Relaxed structures from a DFT study of these cases:
- a Ga vacancy with added 3 H near the interface of amorphous Al2O3 on amorphous InGaZnO4
- a Ga vacancy near the interface of amorphous Al2O3 on amorphous InGaZnO4

They can include metastable forms and reference structures, such as a clean host or a free molecule. Learned potentials proposed many of the starting structures, and made any amorphous part.

A periodic cell (Al52Ga19In20O158Zn20, charge +2, net moment 1 μB), relaxed in r2SCAN:
269
Lattice="11 0 0 0 11 0 0 0 25.6374" pbc="T T T"
O 7.561 9.472 0.229
Ga 8.286 3.732 0.302
O 0.266 9.914 0.258
In 2.572 3.93 0.501
Zn 6.933 0.244 0.654
Zn 3.542 0.516 0.663
O 5.699 7.181 0.657
In 9.4 9.075 1.039
Ga 5.692 5.294 1.057
O 8.983 5.297 1.086
In 3.575 7.496 1.064
O 1.389 7.71 1.142
O 5.857 3.216 1.17
In 10.952 6.131 1.152
O 3.84 5.368 1.333
O 3.115 2.175 1.65
O 9.072 2.624 1.589
Zn 10.969 2.888 1.626
O 3.34 9.813 1.617
O 0.431 0.972 1.753
Zn 1.466 9.629 1.833
O 0.936 4.445 2.178
O 5.838 0.259 2.361
O 9.646 7.53 2.523
O 8.806 10.585 2.464
Ga 5.78 2.092 2.551
O 6.407 5.538 2.848
Zn 8.464 5.794 2.925
Ga 10.379 0.29 3.073
O 4.314 7.688 3.072
Ga 2.855 1.976 3.433
Zn 8.848 2.845 3.477
O 0.407 9.717 3.495
In 4.283 9.863 3.492
O 1.04 6.684 3.717
O 7.146 2.083 3.818
O 4.603 2.663 3.897
Zn 4.988 4.674 3.923
Ga 1.323 4.843 3.961
Ga 10.738 7.97 3.951
In 7.386 10.886 4.097
O 9.418 4.505 4.21
Zn 2.871 7.09 4.199
In 6.064 7.301 4.241
O 2.944 0.352 4.257
O 1.673 2.979 4.377
O 10.115 1.441 4.491
O 3.215 5.17 4.549
O 6.03 9.364 4.487
O 7.969 6.855 4.942
Zn 1.593 10.138 5.028
O 2.949 8.787 5.102
Ga 5.805 2.398 5.441
O 6.21 4.22 5.497
O 8.772 10.012 5.452
Zn 0.144 2.897 5.639
O 10.7 8.126 5.763
O 6.679 0.884 5.945
O 0.86 4.851 5.898
In 8.354 4.957 5.9
O 5.131 6.788 6.095
In 2.813 3.966 6.292
In 9.8 0.474 6.451
In 8.696 8.18 6.526
O 4.233 2.315 6.59
Zn 0.344 6.513 6.68
O 0.863 10.701 6.751
In 3.891 8.225 6.861
Zn 2.808 0.858 6.997
O 9.817 2.541 7.066
O 1.58 2.457 7.162
Zn 5.775 5.306 7.226
O 9.456 6.265 7.311
O 4.209 10.331 7.266
O 1.77 7.627 7.608
In 6.416 10.746 7.617
O 7.542 4.357 7.734
O 7.075 8.743 7.739
Ga 0.852 9.241 7.903
O 4.016 4.512 7.968
O 8.491 0.34 8.134
In 8.135 2.486 8.483
Ga 4.474 2.571 8.501
O 6.138 1.767 8.652
O 10.196 9.005 8.702
In 0.298 2.967 8.759
Zn 8.693 5.472 8.946
O 4.201 8.202 8.968
O 3.383 1.077 9.086
O 6 5.922 9.228
Ga 3.928 10.128 9.152
O 2.025 9.692 9.368
In 6.311 7.997 9.513
O 0.012 1.106 9.638
Zn 2.277 7.548 9.575
O 9.492 3.76 9.651
Ga 4.389 5.205 9.702
O 5.713 10.251 9.826
In 9.442 10.84 9.95
O 1.737 3.836 10.007
Zn 1.723 0.475 10.082
O 8.469 7.024 10.167
O 4.551 3.419 10.252
Ga 10.113 7.896 10.266
O 0.589 6.844 10.406
Zn 6.202 1.081 10.534
O 8.122 1.424 10.574
O 3.32 6.301 10.745
Ga 3.005 2.943 11.148
O 9.982 9.41 11.374
In 1.157 5.178 11.579
Zn 7.378 6.119 11.589
O 6.017 7.445 11.57
O 2.31 1.334 11.704
In 9.125 2.848 11.679
O 3.541 9.285 11.849
Ga 4.247 7.454 11.93
O 5.181 1.388 12.144
O 10.965 3.42 12.313
O 8.142 4.632 12.343
O 2.811 4.141 12.511
Zn 4.655 10.632 12.479
O 7.534 9.376 12.653
O 10.205 0.833 12.762
Ga 0.961 1.46 12.931
Ga 10.611 9.92 13.099
Ga 2.398 8.984 13.349
O 0.659 8.304 13.352
O 0.45 5.582 13.524
O 3.392 7.271 13.495
Ga 5.949 2.112 13.632
O 7.805 2.243 13.621
O 6.968 9.207 13.708
O 5.839 3.936 13.819
O 1.39 10.693 13.779
Zn 3.975 4.515 13.88
Al 7.72 4.178 14.014
O 5.947 10.46 14.022
Al 0.02 3.982 14.121
O 0.977 2.503 14.366
Al 0.558 6.975 14.536
O 9.5 10.025 14.558
In 9.243 1.15 14.839
O 9.372 3.783 14.824
O 7.426 5.654 15.007
O 3.104 9.251 15.068
O 5.271 1.583 15.323
O 4.052 5.663 15.44
Al 3.692 7.507 15.392
O 10.092 7.232 15.45
O 5.563 7.58 15.505
O 1.908 6.786 15.614
Al 1.897 10.409 15.657
Al 6.047 0.043 15.758
O 3.039 3.447 15.776
Al 5.791 5.812 15.87
Al 9.784 8.962 15.932
O 0.615 4.287 16.01
Al 1.365 2.52 16.104
Al 2.346 5.106 16.124
Al 8.557 6.535 16.107
O 7.721 0.386 16.187
O 2.215 0.995 16.254
O 8.178 8.312 16.39
O 0.417 9.625 16.35
O 10.493 1.902 16.461
Al 4.559 2.834 16.451
Al 9.77 3.599 16.688
O 5.736 4.149 16.742
O 5.433 9.819 16.822
Al 6.478 8.286 16.898
O 8.044 2.844 17.228
O 8.947 5.164 17.183
O 6.769 6.363 17.395
O 3.798 7.672 17.354
Al 7.266 4.385 17.626
O 2.655 10.16 17.654
Al 7.854 1.191 17.785
O 4.25 1.948 17.914
O 2.423 5.227 17.874
Al 4.112 9.3 17.882
O 1.511 2.595 18.028
Al 2.586 1.038 18.136
Al 0.902 9.578 18.091
Al 2.648 6.875 18.423
O 10.301 3.525 18.506
O 6.44 0.56 18.631
O 1.306 7.958 18.607
O 10.159 9.114 18.631
O 9.284 0.833 18.746
Al 10.85 1.8 18.666
Al 1.107 4.305 18.718
O 6.678 8.52 18.69
O 0.837 0.225 18.815
O 0.085 5.756 18.965
Al 7.184 6.832 19.16
Al 9.419 5.054 19.265
Al 10.647 7.459 19.341
O 7.476 4.713 19.354
O 8.909 6.847 19.379
Al 5.074 1.522 19.477
O 4.499 9.342 19.648
Al 9.432 10.33 19.676
Al 6.332 9.974 19.795
O 3.304 0.878 19.866
O 3.42 6.724 19.994
O 5.919 6.383 20.328
O 0.434 1.935 20.439
O 1.878 4.228 20.376
O 5.953 2.801 20.456
O 7.941 10.192 20.509
Al 0.94 0.211 20.726
Al 6.144 4.622 20.787
Al 4.813 7.755 20.756
O 5.529 0.352 20.873
O 2.022 9.768 20.857
O 9.759 4.694 20.977
Al 3.717 10.468 20.958
Al 2.932 5.464 21.116
O 0.069 7.485 21.064
O 10.395 10.42 21.105
O 6.179 8.766 21.45
Al 1.288 2.983 21.509
O 4.373 4.575 21.661
Al 6.578 1.651 21.816
Al 0.04 5.776 21.85
Al 1.637 8.181 21.799
O 3.587 8.263 22.017
Al 7.567 9.606 22.137
O 1.804 6.285 22.193
O 8.244 2.335 22.252
O 7.169 4.856 22.304
Al 8.845 4.184 22.41
O 0.976 0.505 22.536
O 2.693 2.449 22.51
O 0.443 3.977 22.657
O 3.846 10.928 22.765
Al 4.139 3.363 22.928
Al 10.583 10.256 22.884
O 6.966 0.095 23.002
O 9.041 9.075 22.992
O 5.597 2.381 23.134
O 9.768 5.92 23.126
Al 2.453 0.852 23.315
O 0.757 8.89 23.293
O 5.01 6.449 23.609
Al 4.13 7.92 23.638
Al 6.563 5.763 23.708
Al 5.332 10.831 23.74
Al 9.265 7.459 23.764
Al 8.691 1.711 23.868
O 9.985 0.525 24.205
O 9.305 3.522 24.21
O 7.567 7.165 24.195
Al 0.089 3.935 24.343
O 5.348 9.127 24.254
O 4.057 3.47 24.697
O 2.817 8.057 24.775
O 2.133 0.519 24.973
Al 5.705 2.634 25.019
Al 1.034 8.402 25.018
O 6.688 4.606 25.094
O 5.188 0.802 25.238
O 7.489 1.942 25.176
O 1.001 5.143 25.222
O 10.264 7.662 25.229
Al 6.545 8.22 25.198
O 0.586 2.574 25.351
Al 0.433 0.742 25.51

A periodic cell (Al52Ga19In20O158Zn20, charge +2, net moment 1 μB), relaxed in r2SCAN:
269
Lattice="11 0 0 0 11 0 0 0 25.6374" pbc="T T T"
O 7.565 9.473 0.229
Ga 8.291 3.732 0.301
O 0.271 9.915 0.258
In 2.574 3.928 0.503
Zn 6.934 0.244 0.646
Zn 3.546 0.513 0.661
O 5.704 7.182 0.661
In 9.405 9.076 1.037
Ga 5.695 5.293 1.058
O 8.988 5.295 1.089
In 3.579 7.493 1.06
O 1.392 7.709 1.142
O 5.858 3.211 1.172
In 10.957 6.13 1.15
O 3.844 5.365 1.337
O 9.075 2.621 1.588
Zn 10.971 2.887 1.626
O 3.349 9.806 1.612
O 3.117 2.17 1.65
O 0.435 0.972 1.755
Zn 1.474 9.63 1.831
O 0.944 4.441 2.178
O 5.843 0.249 2.357
O 9.653 7.529 2.52
O 8.817 10.578 2.471
Ga 5.787 2.083 2.55
O 6.41 5.529 2.85
Zn 8.471 5.791 2.928
Ga 10.39 0.285 3.079
O 4.318 7.678 3.074
Ga 2.855 1.965 3.432
Zn 8.851 2.834 3.477
O 0.421 9.714 3.497
In 4.292 9.854 3.488
O 1.042 6.676 3.718
O 7.152 2.067 3.82
O 4.605 2.649 3.897
Zn 4.99 4.658 3.916
Ga 10.745 7.969 3.946
Ga 1.333 4.835 3.961
In 7.389 10.874 4.096
O 2.948 0.339 4.249
O 9.428 4.493 4.207
Zn 2.869 7.086 4.192
In 6.062 7.284 4.248
O 1.681 2.974 4.381
O 10.124 1.435 4.497
O 6.038 9.347 4.481
O 3.227 5.168 4.559
O 7.976 6.841 4.931
Zn 1.604 10.128 5.037
O 2.96 8.775 5.108
Ga 5.796 2.381 5.441
O 6.221 4.197 5.488
O 8.773 10.013 5.46
Zn 0.146 2.896 5.64
O 10.702 8.129 5.757
O 6.649 0.859 5.938
O 0.87 4.85 5.897
In 8.364 4.943 5.895
O 5.165 6.779 6.131
In 2.815 3.971 6.308
In 9.804 0.474 6.461
In 8.695 8.17 6.513
O 4.226 2.326 6.606
Zn 0.356 6.518 6.668
O 0.869 10.697 6.758
In 3.896 8.213 6.868
Zn 2.799 0.849 7.023
O 9.802 2.552 7.059
O 1.577 2.461 7.17
Zn 5.783 5.264 7.213
O 9.472 6.256 7.289
O 4.204 10.315 7.28
O 1.768 7.627 7.61
In 6.415 10.735 7.622
O 7.526 4.389 7.741
O 7.077 8.724 7.731
Ga 0.848 9.242 7.918
O 4.047 4.549 7.977
O 8.483 0.346 8.132
In 8.123 2.494 8.483
Ga 4.467 2.557 8.514
O 6.136 1.772 8.652
O 10.2 9.018 8.731
In 0.291 2.955 8.768
Zn 8.739 5.476 8.933
O 4.221 8.169 8.97
O 3.379 1.058 9.086
Ga 3.936 10.105 9.171
O 2.034 9.67 9.379
O 6.056 5.85 9.464
In 6.331 7.998 9.52
O 0.012 1.072 9.602
O 9.485 3.754 9.642
Zn 2.255 7.536 9.574
Ga 4.371 5.191 9.735
O 5.733 10.248 9.806
O 1.727 3.842 10.003
In 9.424 10.84 9.959
Zn 1.721 0.456 10.086
O 8.446 7.02 10.128
O 4.52 3.395 10.252
Ga 10.073 7.895 10.288
O 0.559 6.852 10.411
Zn 6.181 1.087 10.54
O 8.109 1.427 10.572
O 3.292 6.305 10.749
Ga 2.981 2.935 11.16
Zn 7.18 5.959 11.36
O 9.858 9.391 11.414
In 1.147 5.186 11.577
O 6.004 7.513 11.579
O 2.268 1.339 11.695
In 9.092 2.859 11.688
O 3.544 9.328 11.826
Ga 4.232 7.487 11.907
O 5.156 1.366 12.14
O 10.932 3.444 12.308
O 8.057 4.621 12.3
O 2.804 4.148 12.509
Zn 4.764 10.553 12.546
O 10.2 0.824 12.755
Ga 0.949 1.454 12.944
Ga 10.591 9.921 13.103
O 0.662 8.327 13.33
Ga 2.402 9.028 13.332
O 7.376 9.278 13.255
O 0.453 5.598 13.521
O 3.383 7.316 13.479
Ga 5.956 2.05 13.638
O 7.813 2.239 13.619
O 7.387 8.187 13.697
O 5.824 3.887 13.834
O 1.383 10.708 13.791
Zn 3.97 4.457 13.9
Al 7.688 4.183 13.993
O 6.025 10.534 13.999
Al 0.006 4.001 14.111
O 0.974 2.527 14.355
Al 0.565 6.999 14.52
O 9.51 10.029 14.583
In 9.232 1.15 14.842
O 9.357 3.817 14.812
O 7.408 5.646 15.014
O 3.118 9.28 15.056
O 5.285 1.58 15.356
O 4.052 5.685 15.418
O 10.098 7.244 15.441
Al 3.688 7.527 15.364
O 5.574 7.599 15.491
O 1.91 6.809 15.604
Al 6.078 0.026 15.728
Al 1.906 10.426 15.657
O 3.046 3.463 15.764
Al 5.782 5.817 15.875
O 0.615 4.304 16.005
Al 9.796 8.968 15.961
Al 1.357 2.537 16.097
Al 2.345 5.126 16.111
Al 8.565 6.533 16.087
O 7.74 0.383 16.204
O 2.21 1.015 16.254
O 10.487 1.921 16.446
O 8.186 8.306 16.399
O 0.435 9.63 16.352
Al 4.561 2.836 16.455
Al 9.758 3.612 16.679
O 5.721 4.162 16.754
O 5.451 9.825 16.818
Al 6.486 8.291 16.909
O 8.037 2.856 17.226
O 8.939 5.178 17.183
O 3.809 7.689 17.338
O 6.745 6.378 17.401
Al 7.258 4.397 17.625
O 2.666 10.179 17.651
Al 7.85 1.203 17.789
O 4.241 1.97 17.927
O 2.425 5.244 17.862
Al 4.124 9.318 17.872
O 1.506 2.611 18.024
Al 2.585 1.057 18.137
Al 0.916 9.591 18.091
Al 2.66 6.89 18.412
O 10.296 3.538 18.499
O 6.438 0.575 18.639
O 1.315 7.97 18.606
O 10.161 9.125 18.616
O 9.286 0.847 18.747
Al 10.849 1.816 18.669
Al 1.108 4.321 18.706
O 6.685 8.532 18.698
O 0.839 0.238 18.812
O 0.084 5.769 18.954
Al 7.185 6.84 19.164
Al 9.419 5.066 19.26
Al 10.65 7.469 19.334
O 7.474 4.728 19.352
O 8.912 6.859 19.379
Al 5.071 1.536 19.482
O 4.502 9.355 19.643
Al 9.436 10.34 19.67
Al 6.334 9.99 19.796
O 3.299 0.89 19.872
O 3.429 6.734 19.984
O 5.925 6.395 20.337
O 0.435 1.945 20.44
O 1.879 4.24 20.366
O 5.956 2.813 20.458
O 7.946 10.204 20.508
Al 0.946 0.221 20.723
Al 6.146 4.633 20.79
Al 4.817 7.768 20.752
O 5.527 0.364 20.877
O 2.026 9.774 20.854
O 9.762 4.702 20.971
Al 3.719 10.479 20.956
Al 2.936 5.474 21.107
O 0.072 7.494 21.058
O 10.402 10.423 21.098
Al 1.293 2.996 21.503
O 6.179 8.782 21.451
O 4.373 4.584 21.66
Al 6.58 1.661 21.816
Al 0.042 5.785 21.845
Al 1.64 8.188 21.795
O 3.59 8.264 22.015
Al 7.572 9.616 22.135
O 8.248 2.341 22.25
O 1.807 6.293 22.185
O 7.173 4.861 22.306
Al 8.851 4.191 22.407
O 0.979 0.509 22.533
O 2.694 2.458 22.508
O 0.445 3.985 22.654
O 3.846 10.933 22.764
Al 4.14 3.372 22.928
Al 10.588 10.26 22.879
O 6.969 0.102 23.003
O 9.044 9.08 22.989
O 5.6 2.392 23.134
O 9.771 5.926 23.121
Al 2.455 0.859 23.314
O 0.76 8.894 23.29
O 5.013 6.45 23.618
Al 4.133 7.92 23.637
Al 6.567 5.765 23.711
Al 5.334 10.831 23.736
Al 9.268 7.464 23.762
Al 8.694 1.714 23.865
O 9.988 0.527 24.203
O 9.309 3.526 24.209
O 7.571 7.168 24.197
Al 0.094 3.936 24.341
O 5.35 9.129 24.255
O 4.058 3.473 24.698
O 2.819 8.057 24.773
O 2.137 0.522 24.971
Al 5.707 2.636 25.019
Al 1.038 8.403 25.015
O 6.691 4.607 25.098
O 5.191 0.803 25.234
O 7.492 1.945 25.174
O 1.005 5.143 25.222
O 10.268 7.663 25.226
Al 6.547 8.221 25.199
O 0.589 2.575 25.351
Al 0.436 0.743 25.51

A periodic cell (Al52Ga19In20O158Zn20, charge +1, net moment 2 μB), relaxed in r2SCAN:
269
Lattice="11 0 0 0 11 0 0 0 25.6374" pbc="T T T"
O 7.559 9.489 0.217
O 0.263 9.93 0.25
Ga 8.277 3.747 0.3
In 2.557 3.938 0.496
Zn 6.929 0.258 0.655
Zn 3.542 0.52 0.66
O 5.695 7.194 0.654
In 9.395 9.088 1.034
Ga 5.679 5.304 1.062
O 8.968 5.31 1.087
In 3.566 7.508 1.056
O 1.379 7.723 1.126
O 5.848 3.225 1.168
In 10.941 6.144 1.151
O 3.826 5.381 1.313
O 3.102 2.18 1.637
O 9.056 2.634 1.586
Zn 10.952 2.895 1.627
O 3.334 9.813 1.603
O 0.414 0.981 1.75
Zn 1.459 9.637 1.832
O 0.922 4.452 2.161
O 5.822 0.264 2.345
Ga 5.769 2.095 2.548
O 9.629 7.536 2.511
O 8.794 10.593 2.458
O 6.382 5.537 2.853
Zn 8.44 5.801 2.933
Ga 10.369 0.291 3.075
O 4.293 7.684 3.068
Ga 2.834 1.97 3.421
Zn 8.826 2.846 3.478
O 0.391 9.714 3.484
In 4.263 9.855 3.492
O 1.029 6.683 3.683
O 7.131 2.076 3.816
O 4.581 2.653 3.886
Zn 4.972 4.666 3.943
Ga 1.304 4.841 3.95
Ga 10.723 7.961 3.941
In 7.378 10.884 4.102
O 2.906 0.335 4.223
O 9.383 4.511 4.206
Zn 2.858 7.076 4.206
O 1.635 2.971 4.341
In 6.034 7.296 4.262
O 10.085 1.438 4.488
O 3.189 5.153 4.543
O 6.022 9.359 4.457
O 7.94 6.847 4.951
Zn 1.567 10.12 5.035
O 2.929 8.776 5.101
Ga 5.765 2.381 5.446
O 6.183 4.2 5.503
O 8.764 10.02 5.464
Zn 0.112 2.884 5.62
O 10.674 8.098 5.744
O 6.623 0.853 5.928
O 0.828 4.847 5.874
In 8.329 4.943 5.913
O 5.073 6.779 6.096
In 2.758 3.934 6.29
In 9.778 0.493 6.477
In 8.685 8.179 6.537
O 4.187 2.28 6.566
Zn 0.326 6.503 6.699
O 0.824 10.682 6.744
In 3.83 8.206 6.891
Zn 2.774 0.828 6.995
O 9.748 2.587 7.038
O 1.52 2.406 7.113
Zn 5.727 5.303 7.25
O 9.441 6.253 7.312
O 4.164 10.297 7.282
O 1.723 7.64 7.62
In 6.372 10.73 7.618
O 7.495 4.384 7.747
O 7.026 8.718 7.711
O 3.978 4.467 7.924
Ga 0.815 9.259 7.943
O 8.448 0.352 8.134
In 8.082 2.495 8.488
Ga 4.425 2.557 8.482
O 6.098 1.754 8.625
In 0.259 3.067 8.725
O 10.14 9.014 8.694
Zn 8.678 5.466 8.953
O 4.12 8.196 9.008
O 3.38 1.051 9.068
O 5.828 5.908 9.22
Ga 3.879 10.113 9.194
O 1.962 9.733 9.399
In 6.255 7.952 9.48
O 10.949 1.161 9.553
Zn 2.178 7.54 9.608
O 9.401 3.747 9.665
O 1.671 4.159 9.694
Ga 4.202 5.155 9.685
O 5.698 10.236 9.804
Zn 1.683 0.604 9.993
In 9.413 10.87 9.956
O 8.403 7.024 10.126
O 4.532 3.399 10.204
Ga 10.053 7.9 10.272
Zn 6.16 1.046 10.51
O 0.531 6.883 10.464
O 8.06 1.413 10.598
O 3.242 6.294 10.793
O 9.874 9.417 11.373
In 1.278 5.071 11.494
O 5.984 7.476 11.545
O 2.244 1.369 11.646
Ga 3.596 2.599 11.568
Zn 7.358 6.14 11.603
In 9.079 2.859 11.685
O 3.625 9.363 11.834
Ga 4.22 7.473 11.904
O 5.048 1.449 12.101
O 10.961 3.398 12.285
O 8.085 4.625 12.346
O 2.958 4.016 12.505
Zn 4.932 10.434 12.633
O 10.206 0.828 12.708
Ga 0.913 1.561 12.861
O 8.318 7.658 13.146
Ga 10.622 9.945 13.051
O 0.701 8.354 13.29
Ga 2.43 9.092 13.312
O 7.565 8.567 13.412
O 0.599 5.56 13.454
O 3.388 7.361 13.484
O 7.874 2.24 13.629
Ga 6.014 1.88 13.724
O 5.844 3.758 13.837
O 1.388 10.745 13.77
O 6.152 10.887 13.933
Al 7.672 4.136 14.014
Zn 4.021 4.399 13.978
Al 0.028 4.02 14.097
O 0.985 2.539 14.35
Al 0.624 6.99 14.431
O 9.531 10.019 14.531
In 9.243 1.109 14.835
O 9.38 3.893 14.806
O 7.37 5.614 15.03
O 3.127 9.321 15.056
O 4.051 5.701 15.415
O 10.137 7.214 15.351
Al 3.698 7.555 15.355
O 5.308 1.645 15.513
O 5.579 7.614 15.489
O 1.915 6.835 15.591
Al 1.882 10.46 15.611
Al 6.091 0.065 15.703
O 3.045 3.482 15.793
Al 5.767 5.858 15.917
Al 9.827 8.938 15.88
O 0.621 4.326 16
Al 8.605 6.509 16.007
Al 1.355 2.555 16.094
Al 2.34 5.153 16.106
O 7.765 0.374 16.222
O 2.19 1.024 16.271
O 0.433 9.637 16.34
O 10.477 1.944 16.428
O 8.232 8.269 16.356
Al 4.554 2.879 16.531
Al 9.751 3.635 16.66
O 5.688 4.22 16.821
O 5.469 9.84 16.776
Al 6.525 8.316 16.868
O 8.023 2.89 17.199
O 8.942 5.21 17.176
O 3.8 7.713 17.33
O 6.736 6.409 17.424
Al 7.258 4.438 17.624
O 2.672 10.201 17.686
Al 7.837 1.236 17.778
Al 4.14 9.344 17.841
O 2.415 5.273 17.86
O 4.185 2.03 18.001
O 1.485 2.632 18.026
Al 0.914 9.609 18.083
Al 2.564 1.069 18.153
Al 2.658 6.92 18.405
O 10.282 3.563 18.49
O 6.417 0.615 18.637
O 1.305 7.984 18.602
O 10.167 9.15 18.64
Al 10.836 1.845 18.669
Al 1.098 4.345 18.698
O 6.717 8.588 18.667
O 0.823 0.26 18.808
O 9.27 0.887 18.75
O 0.075 5.788 18.964
Al 7.19 6.896 19.149
Al 9.41 5.085 19.263
Al 10.644 7.494 19.338
O 7.487 4.726 19.357
O 8.908 6.878 19.399
Al 5.046 1.559 19.507
O 4.514 9.372 19.627
Al 9.435 10.376 19.666
Al 6.336 10.028 19.775
O 3.26 0.894 19.913
O 3.43 6.757 19.978
O 5.933 6.421 20.318
O 0.427 1.968 20.44
O 1.876 4.262 20.361
O 5.947 2.833 20.471
O 7.942 10.246 20.505
Al 0.954 0.243 20.714
Al 4.823 7.79 20.738
Al 6.157 4.656 20.773
O 2.01 9.774 20.849
O 5.519 0.381 20.881
O 9.764 4.712 20.974
Al 3.708 10.468 20.96
Al 2.936 5.495 21.095
O 0.065 7.508 21.063
O 10.398 10.46 21.098
O 6.188 8.796 21.439
Al 1.294 3.016 21.497
O 4.374 4.609 21.653
Al 6.575 1.679 21.815
Al 0.041 5.798 21.841
Al 1.63 8.202 21.79
O 3.598 8.3 22.003
Al 7.571 9.639 22.124
O 8.241 2.359 22.248
O 1.812 6.314 22.179
O 7.169 4.883 22.301
Al 8.844 4.209 22.404
O 0.986 0.526 22.528
O 2.695 2.48 22.504
O 0.452 4.005 22.654
O 3.842 10.945 22.767
Al 4.14 3.396 22.921
Al 10.588 10.283 22.872
O 6.967 0.121 23.002
O 9.04 9.098 22.98
O 5.596 2.41 23.134
O 9.768 5.943 23.117
Al 2.458 0.882 23.311
O 0.754 8.911 23.286
O 5.007 6.471 23.605
Al 4.128 7.942 23.628
Al 6.558 5.781 23.707
Al 5.332 10.848 23.735
Al 9.261 7.482 23.753
Al 8.687 1.73 23.862
O 9.985 0.547 24.195
O 9.302 3.544 24.204
O 7.564 7.182 24.191
Al 0.085 3.954 24.337
O 5.346 9.145 24.25
O 4.049 3.49 24.692
O 2.813 8.073 24.762
O 2.131 0.543 24.967
Al 5.697 2.652 25.017
Al 1.029 8.418 25.01
O 6.677 4.621 25.091
O 5.185 0.819 25.23
O 7.485 1.961 25.17
O 0.991 5.164 25.216
O 10.256 7.68 25.219
Al 6.54 8.234 25.195
O 0.579 2.592 25.348
Al 0.431 0.758 25.507
